Relaxed structures: Im-3m Fe(110) on P21/c HfO2(10-1)

6 cells of Fe(110) on 1 of HfO2(10-1), with [1-1-1] along [010]; the film is strained by +4.6% and −4.2% in the plane and −0.2% along its normal. The learned potential PET-MAD placed the film on the substrate, for up to three pairs of terminations. DFT then relaxed up to 6 Å on each side of the interface, with the rest of the substrate held and the rest of the film rigid, and the same atoms of each slab alone.

The interface (Fe36Hf20O40), relaxed in r2SCAN+rVV10:
96
Lattice="5.1704 0 0 0 6.7011 0 0 0 44.8" pbc="T T F"
O 4.761 5.865 6.751
Hf 4.998 0.942 7.688
O 3.947 2.889 7.658
O 1.231 2.549 7.872
Hf 0.091 4.399 8.066
O 0.968 6.367 8.71
O 3.497 0.722 8.918
Hf 2.743 2.687 9.357
O 3.851 4.677 9.561
O 1.332 4.205 9.899
Hf 2.378 6.146 10.111
O 1.713 1.393 10.638
O 4.292 2.514 10.832
Hf 4.954 4.398 11.475
O 3.93 6.389 11.627
O 1.254 5.922 11.896
Hf 0.209 1.22 12.003
O 0.848 3.136 12.667
O 3.433 4.235 12.83
Hf 2.799 6.173 13.464
O 3.837 1.446 13.604
O 1.334 0.967 13.867
Hf 2.371 2.941 14.007
O 1.737 4.879 14.642
O 4.323 5.977 14.804
Hf 4.956 1.214 15.439
O 3.919 3.188 15.579
O 1.252 2.709 15.841
Hf 0.214 4.683 15.982
O 0.848 6.621 16.616
O 3.433 1.018 16.779
Hf 2.799 2.956 17.413
O 3.837 4.93 17.553
O 1.334 4.452 17.816
Hf 2.371 6.426 17.956
O 1.737 1.662 18.591
O 4.323 2.761 18.753
Hf 4.956 4.698 19.388
O 3.919 6.673 19.528
O 1.252 6.194 19.791
Hf 0.214 1.467 19.931
O 0.848 3.404 20.565
O 3.433 4.503 20.728
Hf 2.795 6.434 21.373
O 3.838 1.713 21.505
O 1.337 1.239 21.764
Hf 2.37 3.22 21.91
O 1.708 5.136 22.532
O 4.258 6.262 22.78
Hf 4.969 1.499 23.328
O 3.934 3.46 23.471
O 1.285 2.962 23.79
Hf 0.206 4.952 23.943
O 0.896 0.202 24.456
O 3.59 1.363 24.81
Hf 2.806 3.282 25.335
O 3.869 5.111 25.477
O 1.358 4.718 25.697
Hf 2.45 6.616 25.68
O 1.833 1.869 26.615
Fe 3.892 4.829 27.822
Fe 1.309 4.922 27.834
Fe 0.467 2.605 27.893
Fe 3.147 2.598 28.03
Fe 4.745 0.374 28.054
Fe 2.188 0.406 28.164
Fe 2.156 3.74 29.948
Fe 4.75 3.72 29.923
Fe 1.286 1.52 30.046
Fe 3.897 1.486 30.045
Fe 0.47 5.948 29.991
Fe 3.062 5.925 30
Fe 2.181 0.364 32.031
Fe 4.767 0.357 32.032
Fe 0.422 2.616 32.024
Fe 3.009 2.612 32.015
Fe 1.311 4.834 32.003
Fe 3.9 4.825 32.005
Fe 1.306 1.483 34.042
Fe 3.891 1.483 34.042
Fe 2.168 3.717 34.042
Fe 4.753 3.717 34.042
Fe 0.444 5.951 34.042
Fe 3.03 5.951 34.042
Fe 2.168 0.366 36.057
Fe 4.753 0.366 36.057
Fe 0.444 2.6 36.057
Fe 3.03 2.6 36.057
Fe 1.306 4.834 36.057
Fe 3.891 4.834 36.057
Fe 1.306 1.483 38.071
Fe 3.891 1.483 38.071
Fe 2.168 3.717 38.071
Fe 4.753 3.717 38.071
Fe 0.444 5.951 38.071
Fe 3.03 5.951 38.071

The strained slab of Im-3m Fe(110) alone (Fe36), relaxed in r2SCAN+rVV10:
36
Lattice="5.1704 0 0 0 6.7011 0 0 0 24" pbc="T T F"
Fe 2.171 0.468 6.965
Fe 4.757 0.468 6.965
Fe 0.448 2.702 6.965
Fe 3.033 2.702 6.965
Fe 1.31 4.935 6.965
Fe 3.895 4.935 6.965
Fe 1.31 1.585 8.962
Fe 3.895 1.585 8.962
Fe 2.171 3.819 8.962
Fe 4.757 3.819 8.962
Fe 0.448 6.052 8.962
Fe 3.033 6.052 8.962
Fe 2.171 0.468 10.985
Fe 4.757 0.468 10.985
Fe 0.448 2.702 10.985
Fe 3.033 2.702 10.985
Fe 1.31 4.935 10.985
Fe 3.895 4.935 10.985
Fe 1.31 1.585 13.007
Fe 3.895 1.585 13.007
Fe 2.171 3.819 13.007
Fe 4.757 3.819 13.007
Fe 0.448 6.052 13.007
Fe 3.033 6.052 13.007
Fe 2.171 0.468 15.022
Fe 4.757 0.468 15.022
Fe 0.448 2.702 15.022
Fe 3.033 2.702 15.022
Fe 1.31 4.935 15.022
Fe 3.895 4.935 15.022
Fe 1.31 1.585 17.036
Fe 3.895 1.585 17.036
Fe 2.171 3.819 17.036
Fe 4.757 3.819 17.036
Fe 0.448 6.052 17.036
Fe 3.033 6.052 17.036
